Relaxed structures: Fm-3m SrTe(100) on Imm2 SrSi6N8(100)

2 cells of SrTe(100) on 1 of SrSi6N8(100), with [011] along [001]; the film is strained by +1.8% and −1.9% in the plane and +0.3% along its normal. The learned potential PET-MAD placed the film on the substrate, for up to three pairs of terminations. DFT then relaxed up to 6 Å on each side of the interface, with the rest of the substrate held and the rest of the film rigid, and the same atoms of each slab alone.

The interface (40 N, 30 Si, 17 Sr and 12 Te atoms), relaxed in r2SCAN+rVV10:
99
Lattice="4.8067 0 0 0 9.2684 0 0 0 51.2" pbc="T T F"
N 0.351 4.637 6.505
N 3.149 2.546 7.324
Si 4.588 3.321 7.298
Si 4.583 5.946 7.304
N 3.149 6.727 7.324
Si 2.374 3.364 8.6
Si 2.373 5.908 8.6
N 0.699 2.849 8.686
N 0.699 6.42 8.69
Sr 4.745 9.264 8.963
N 3.056 2.812 10.144
N 3.057 6.452 10.147
Si 4.763 3.138 10.292
Si 4.765 6.125 10.295
N 2.616 9.266 10.324
N 0.305 4.631 10.948
Si 2.351 1.507 11.04
Si 2.351 7.758 11.04
N 0.641 1.814 11.196
N 0.641 7.451 11.199
Si 4.715 1.177 12.634
N 3.054 1.702 12.634
Sr 2.403 4.634 12.634
N 3.054 7.567 12.634
Si 4.715 8.091 12.634
N 0.646 1.829 14.066
N 0.646 7.439 14.066
Si 2.349 1.487 14.234
Si 2.349 7.781 14.234
N 0.268 4.634 14.272
N 2.671 0 14.928
Si 4.753 3.147 14.966
Si 4.753 6.121 14.966
N 3.05 2.805 15.135
N 3.05 6.463 15.135
Sr 0 0 16.566
N 0.65 2.933 16.566
Si 2.312 3.457 16.566
Si 2.312 5.812 16.566
N 0.65 6.336 16.566
N 3.05 2.805 17.997
N 3.05 6.463 17.997
N 2.671 0 18.203
Si 4.753 3.147 18.166
Si 4.753 6.121 18.166
Si 2.349 1.487 18.898
N 0.268 4.634 18.86
Si 2.349 7.781 18.898
N 0.646 1.829 19.066
N 0.646 7.439 19.066
Si 4.715 1.177 20.498
N 3.054 1.702 20.498
Sr 2.403 4.634 20.498
N 3.054 7.567 20.498
Si 4.715 8.091 20.498
N 0.641 7.417 21.901
N 0.644 1.782 21.959
Si 2.362 1.481 22.115
Si 2.352 7.722 22.09
N 0.315 4.576 22.216
Si 4.753 6.091 22.827
N 2.635 9.227 22.814
Si 4.766 3.096 22.919
N 3.042 6.384 22.927
N 3.064 2.751 23.053
Sr 0.113 9.197 24.071
N 0.682 6.483 24.365
N 0.677 2.781 24.521
Si 2.329 3.388 24.546
Si 2.311 5.823 24.451
N 3.049 6.565 25.763
N 3.08 2.74 25.937
Si 4.676 6.245 25.896
Si 4.69 3.232 26.054
N 0.309 4.772 26.536
Sr 2.892 0.658 27.724
Sr 2.548 4.971 27.843
Te 0.516 7.805 27.801
Te 0.494 2.438 28.448
Te 2.708 5.204 31.311
Sr 0.307 7.527 31.339
Te 2.715 0.533 31.368
Sr 0.289 2.871 31.534
Sr 2.71 0.551 34.726
Te 0.307 2.868 34.726
Sr 2.71 5.186 34.726
Te 0.307 7.503 34.726
Te 2.71 0.551 38.074
Sr 0.307 2.868 38.074
Te 2.71 5.186 38.074
Sr 0.307 7.503 38.074
Sr 2.717 0.556 41.424
Te 0.31 2.873 41.38
Sr 2.717 5.19 41.424
Te 0.31 7.507 41.38
Sr 0.313 2.871 44.638
Sr 0.313 7.505 44.638
Te 2.715 0.555 44.764
Te 2.715 5.189 44.764

The strained slab of Fm-3m SrTe(100) alone (12 Sr and 12 Te atoms), relaxed in r2SCAN+rVV10:
24
Lattice="4.8067 0 0 0 9.2684 0 0 0 30.24" pbc="T T F"
Te 0.304 2.877 6.756
Te 0.304 7.511 6.756
Sr 2.709 0.559 6.882
Sr 2.709 5.193 6.882
Te 2.704 0.56 10.139
Sr 0.302 2.876 10.096
Te 2.704 5.194 10.139
Sr 0.302 7.51 10.096
Sr 2.704 0.557 13.445
Te 0.3 2.874 13.445
Sr 2.704 5.191 13.445
Te 0.3 7.508 13.445
Te 2.704 0.557 16.794
Sr 0.3 2.874 16.794
Te 2.704 5.191 16.794
Sr 0.3 7.508 16.794
Sr 2.71 0.561 20.144
Te 0.303 2.878 20.1
Sr 2.71 5.196 20.144
Te 0.303 7.513 20.1
Sr 0.306 2.877 23.358
Sr 0.306 7.511 23.358
Te 2.708 0.561 23.484
Te 2.708 5.195 23.484
